Relaxed surfaces of N3CZr4 (Cmmm)

Miller indices refer to the conventional cell with roughly a = 6.5 Å, b = 9.2 Å, c = 3.3 Å. A slab's termination, or an adsorbate's site, needn't be the most stable one. Unless it was free, the lattice is the bulk crystal's, which may come from another functional.

A (201) slab (5 C, 15 N and 20 Zr atoms), relaxed in r2SCAN:
40
Lattice="6.5335 0 0 -0.0103 6.5335 0 0 0 24.2584" pbc="T T F"
N 1.621 1.624 7.478
N 4.914 1.62 7.524
N 1.613 4.917 7.524
C 4.903 4.91 7.459
Zr 3.265 3.27 7.6
Zr 6.521 3.276 7.631
Zr 3.265 6.526 7.631
Zr 6.518 6.528 7.617
N 0 0 9.759
N 3.269 0 9.81
Zr 1.651 1.654 9.847
Zr 4.871 1.664 9.838
N -0.005 3.269 9.81
C 3.263 3.268 9.804
Zr 1.656 4.874 9.838
Zr 4.873 4.881 9.837
Zr 3.256 0.016 12.129
C 1.633 1.636 12.129
N 4.9 1.636 12.129
Zr 0.011 3.256 12.129
Zr 3.257 3.262 12.096
N 1.628 4.903 12.129
N 4.895 4.903 12.129
Zr 0.01 0.01 12.162
N 3.271 0.003 14.449
Zr 1.615 1.618 14.411
Zr 4.929 1.608 14.421
N -0.002 3.271 14.449
Zr 1.6 4.932 14.421
Zr 4.917 4.925 14.421
C 0.003 0.003 14.454
N 3.266 3.272 14.5
Zr 3.272 3.277 16.641
Zr 6.525 3.279 16.627
Zr 3.269 6.53 16.627
Zr 0.002 0.002 16.658
N 4.886 1.652 16.735
N 1.644 4.888 16.735
N 1.645 1.648 16.78
C 4.887 4.895 16.799

A (010) slab (3 C, 9 N and 12 Zr atoms), relaxed in r2SCAN with the first 8 atoms held:
24
Lattice="3.2616 0 0 0 6.5334 0 0 0 26.5823" pbc="T T F"
C 0 0 12.124
Zr 1.631 1.615 12.124
N 0 3.267 12.124
Zr 1.631 4.918 12.124
Zr 0 0 14.412
N 1.631 1.633 14.435
N 1.631 4.9 14.435
Zr 0 3.267 14.459
N 0 0 7.511
C 0 3.267 7.487
Zr 1.631 1.64 7.611
Zr 1.631 4.893 7.611
Zr 0 0 9.847
N 1.631 1.635 9.781
Zr 0 3.267 9.832
N 1.631 4.899 9.781
Zr 1.631 1.669 16.716
Zr 1.631 4.865 16.716
N 0 0 16.799
C 0 3.267 16.765
Zr 0 0 18.923
Zr 0 3.267 18.947
N 1.631 1.609 19.073
N 1.631 4.925 19.073

A (311) slab (12 C, 36 N and 48 Zr atoms), relaxed in r2SCAN:
96
Lattice="6.5335 0 0 3.2976 16.9686 0 0 0 25.6644" pbc="T T F"
N 1.624 3.76 7.71
N 4.918 3.774 7.728
Zr 3.274 2.536 7.996
Zr 6.532 2.541 8.018
Zr 8.176 10.853 8.046
Zr 4.926 10.865 8.114
C 4.9 0.83 8.429
C 3.288 9.416 8.376
N 6.544 9.422 8.418
N 1.633 0.845 8.505
Zr 1.652 7.891 8.992
Zr 4.91 7.887 8.982
Zr 3.294 16.378 8.961
Zr 6.573 16.374 8.967
N 3.285 6.341 9.302
N 6.537 6.348 9.296
N 4.917 14.809 9.298
N 8.204 14.813 9.326
Zr 4.89 4.777 9.54
Zr 1.655 4.775 9.552
Zr 3.277 13.273 9.72
Zr 6.562 13.27 9.718
C 3.274 3.15 10.131
N 6.536 3.137 10.126
N 4.921 11.622 10.135
C 8.19 11.634 10.104
Zr 4.89 1.587 10.648
Zr 3.269 10.094 10.645
Zr 1.655 1.596 10.661
Zr 6.575 10.093 10.657
N 3.269 0.013 11.045
N 6.533 0.003 11.016
N 4.915 8.467 11.032
N 1.649 8.471 11.062
Zr 6.555 6.883 11.543
Zr 3.265 6.891 11.551
Zr 4.937 15.401 11.553
Zr 8.182 15.391 11.562
C 1.645 5.336 11.886
N 4.911 5.339 11.874
N 3.292 13.807 11.882
C 6.56 13.809 11.883
Zr 4.935 12.253 12.341
Zr 8.183 12.251 12.335
Zr 3.267 3.81 12.362
Zr 6.555 3.813 12.392
N 1.639 2.205 12.804
N 4.905 2.206 12.8
N 3.288 10.672 12.865
N 6.553 10.674 12.861
Zr 3.258 0.626 13.324
Zr 6.543 0.627 13.33
Zr 4.925 9.068 13.303
Zr 8.171 9.065 13.272
N 3.282 7.54 13.79
C 6.547 7.543 13.778
C 4.93 16.038 13.782
N 8.198 16.04 13.782
Zr 1.638 5.996 14.121
Zr 4.927 5.987 14.113
Zr 6.553 14.446 14.111
Zr 3.308 14.457 14.103
N 3.277 4.412 14.632
N 6.544 4.408 14.603
N 4.923 12.866 14.619
N 8.193 12.875 14.649
Zr 1.618 2.786 15.008
Zr 4.924 2.785 15.02
Zr 3.302 11.291 15.017
Zr 6.538 11.283 15.003
N 3.272 1.257 15.529
C 4.919 9.729 15.533
N 8.19 9.742 15.539
C 6.536 1.244 15.56
Zr 4.928 16.577 15.947
Zr 8.213 16.574 15.944
Zr 3.303 8.102 16.124
Zr 6.538 8.103 16.112
N 3.286 15.034 16.338
N 1.656 6.531 16.368
N 4.908 6.538 16.363
N 6.573 15.039 16.366
Zr 3.282 4.992 16.682
Zr 6.54 4.988 16.672
Zr 4.917 13.474 16.698
Zr 8.196 13.47 16.704
N 1.649 3.457 17.246
C 3.292 12.048 17.236
N 6.559 12.033 17.16
C 4.904 3.463 17.289
Zr 3.266 2.014 17.55
Zr 6.55 2.025 17.618
Zr 8.194 10.338 17.646
Zr 4.919 10.343 17.668
N 3.275 9.105 17.936
N 6.569 9.119 17.954

A (311) slab (6 C, 18 N and 24 Zr atoms), relaxed in r2SCAN with the first 18 atoms held:
48
Lattice="6.5335 0 0 -1.6179 8.4843 0 0 0 25.6644" pbc="T T F"
N 0.01 4.394 11.055
N 3.277 4.394 11.055
Zr 1.624 2.807 11.504
Zr 4.917 2.817 11.514
C 0.005 1.251 11.944
N 3.272 1.251 11.944
Zr 0.009 8.169 12.373
Zr 3.301 8.179 12.383
N 1.649 6.592 12.832
N 4.915 6.592 12.832
Zr -0.004 5.004 13.281
Zr 3.289 5.015 13.292
N 1.644 3.448 13.721
C 4.91 3.448 13.721
Zr -0.002 1.882 14.15
Zr 3.291 1.892 14.161
N 1.638 0.305 14.61
N 4.905 0.305 14.61
N 4.891 8.158 7.655
Zr -0.072 6.845 8.031
Zr 3.357 6.855 8.087
C 1.647 5.283 8.358
N 4.902 5.324 8.452
Zr 0.033 3.799 8.965
Zr 3.254 3.805 8.962
N 1.658 2.238 9.287
N 4.884 2.244 9.288
Zr 0.019 0.675 9.551
Zr 3.253 0.72 9.757
N 3.289 7.546 10.143
C 0.019 7.556 10.127
Zr 1.628 5.995 10.639
Zr 4.938 5.996 10.657
Zr 1.67 7.19 15.02
Zr 4.895 7.186 15.027
N 0.027 5.631 15.532
C 3.281 5.623 15.543
Zr 4.911 3.994 15.917
Zr 1.672 4.033 16.15
N 0.012 2.459 16.373
N 3.276 2.455 16.353
Zr 1.624 0.887 16.696
Zr 4.918 0.89 16.704
N 4.92 7.894 17.25
C 1.647 7.886 17.269
Zr 0.085 6.335 17.602
Zr 3.219 6.334 17.645
N 1.626 5.025 17.995
